Relaxed structures: P63/mmc V2GaC(0001) on Im-3m W(111)

7 cells of V2GaC(0001) on 3 of W(111), with [5-4-10] along [1-21]; the film is strained by +0.4% and +0.4% in the plane and −0.3% along its normal. The learned potential PET-MAD placed the film on the substrate, for up to three pairs of terminations. DFT then relaxed up to 6 Å on each side of the interface, with the rest of the substrate held and the rest of the film rigid, and the same atoms of each slab alone.

The interface (14 C, 14 Ga, 28 V and 39 W atoms), relaxed in r2SCAN+rVV10:
95
Lattice="0 7.7376 0 -6.7009 -3.8688 0 0 0 38.4" pbc="T T F"
W -4.463 -0.004 7.662
W -6.696 3.865 7.662
W -2.229 3.865 7.662
W -6.694 1.286 8.393
W -2.227 1.286 8.393
W -4.461 5.154 8.393
W -6.697 -1.295 9.18
W -4.463 2.573 9.18
W -2.229 6.442 9.18
W -4.463 -0.002 10.15
W -6.697 3.867 10.15
W -2.23 3.867 10.15
W -6.698 1.288 11.066
W -2.231 1.288 11.066
W -4.464 5.157 11.066
W -6.699 -1.29 11.976
W -4.465 2.579 11.976
W -2.232 6.447 11.976
W -4.467 0 12.899
W 0 0 12.899
W -2.234 3.869 12.899
W -4.468 -2.579 13.819
W -2.233 1.29 13.82
W 0 5.158 13.829
W -2.236 -1.286 14.725
W -4.466 2.579 14.724
W -0.004 2.577 14.725
W -6.691 -3.864 15.591
W -4.467 -0.013 15.591
W -2.244 3.876 15.591
W -4.472 -2.577 16.601
W -2.235 1.289 16.564
W -0.004 5.158 16.584
W -4.489 2.513 17.515
W -0.051 2.63 17.519
W -2.167 6.466 17.52
W -6.654 -3.752 18.146
W -4.391 -0.099 18.144
W -2.366 3.852 18.143
V -2.259 1.294 19.816
V -6.047 -2.017 20.121
V -3.226 -1.51 20.118
V -4.197 3.536 20.116
V -5.151 0.787 20.207
V -1.247 4.048 20.217
V -0.38 6.777 20.214
C -1.98 -0.341 21.169
C -3.814 1.869 21.166
C -0.982 2.35 21.171
C -4.794 -0.907 21.264
C -5.785 4.063 21.265
C -2.895 4.59 21.267
C -0.023 5.162 21.327
V -3.504 0.212 22.298
V -0.699 0.755 22.301
V -2.574 2.91 22.299
V -4.492 -2.577 22.36
V -6.402 -0.393 22.353
V -5.426 2.415 22.351
V -1.646 5.726 22.353
Ga -6.101 -2.044 24.421
Ga -3.226 -1.448 24.42
Ga -5.118 0.738 24.416
Ga -2.258 1.292 24.419
Ga -4.148 3.501 24.421
Ga -1.309 4.048 24.416
Ga -0.346 6.829 24.417
V -4.492 -2.578 26.496
V -6.406 -0.367 26.496
V -3.535 0.186 26.496
V -0.663 0.738 26.496
V -5.449 2.396 26.496
V -2.577 2.949 26.496
V -1.62 5.712 26.496
C -4.811 -0.919 27.593
C -1.94 -0.366 27.593
C -3.854 1.844 27.593
C -0.982 2.397 27.593
C -5.769 4.055 27.593
C -2.897 4.608 27.593
C -0.025 5.16 27.593
V -6.088 -2.026 28.688
V -3.217 -1.474 28.688
V -5.131 0.737 28.688
V -2.259 1.29 28.688
V -4.174 3.5 28.688
V -1.302 4.053 28.688
V -0.345 6.817 28.688
Ga -4.498 -2.581 30.765
Ga -6.412 -0.37 30.765
Ga -3.541 0.183 30.765
Ga -0.669 0.736 30.765
Ga -5.455 2.393 30.765
Ga -2.583 2.946 30.765
Ga -1.626 5.71 30.765

The strained slab of P63/mmc V2GaC(0001) alone (14 C, 14 Ga and 28 V atoms), relaxed in r2SCAN+rVV10:
56
Lattice="0 7.7376 0 -6.7009 -3.8688 0 0 0 24" pbc="T T F"
V -6.091 -2.029 6.719
V -3.219 -1.477 6.719
V -5.134 0.734 6.719
V -2.262 1.287 6.719
V -4.176 3.498 6.719
V -1.304 4.05 6.719
V -0.347 6.814 6.719
C -4.814 -0.923 7.737
C -1.942 -0.37 7.737
C -3.856 1.841 7.737
C -0.985 2.393 7.737
C -5.771 4.051 7.737
C -2.899 4.604 7.737
C -0.027 5.157 7.737
V -4.494 -2.58 8.861
V -6.408 -0.369 8.861
V -3.536 0.183 8.861
V -0.665 0.736 8.861
V -5.451 2.394 8.861
V -2.579 2.947 8.861
V -1.622 5.71 8.861
Ga -6.089 -2.028 10.953
Ga -3.217 -1.476 10.953
Ga -5.132 0.735 10.953
Ga -2.26 1.288 10.953
Ga -4.175 3.498 10.953
Ga -1.303 4.051 10.953
Ga -0.345 6.815 10.953
V -4.494 -2.583 13.023
V -6.408 -0.373 13.023
V -3.536 0.18 13.023
V -0.665 0.733 13.023
V -5.451 2.391 13.023
V -2.579 2.943 13.023
V -1.622 5.707 13.023
C -4.813 -0.925 14.119
C -1.941 -0.372 14.119
C -3.856 1.839 14.119
C -0.984 2.392 14.119
C -5.77 4.05 14.119
C -2.898 4.602 14.119
C -0.027 5.155 14.119
V -6.09 -2.032 15.215
V -3.218 -1.479 15.215
V -5.133 0.732 15.215
V -2.261 1.284 15.215
V -4.176 3.495 15.215
V -1.304 4.048 15.215
V -0.347 6.811 15.215
Ga -4.5 -2.586 17.292
Ga -6.414 -0.375 17.292
Ga -3.542 0.177 17.292
Ga -0.671 0.73 17.292
Ga -5.457 2.388 17.292
Ga -2.585 2.941 17.292
Ga -1.628 5.704 17.292
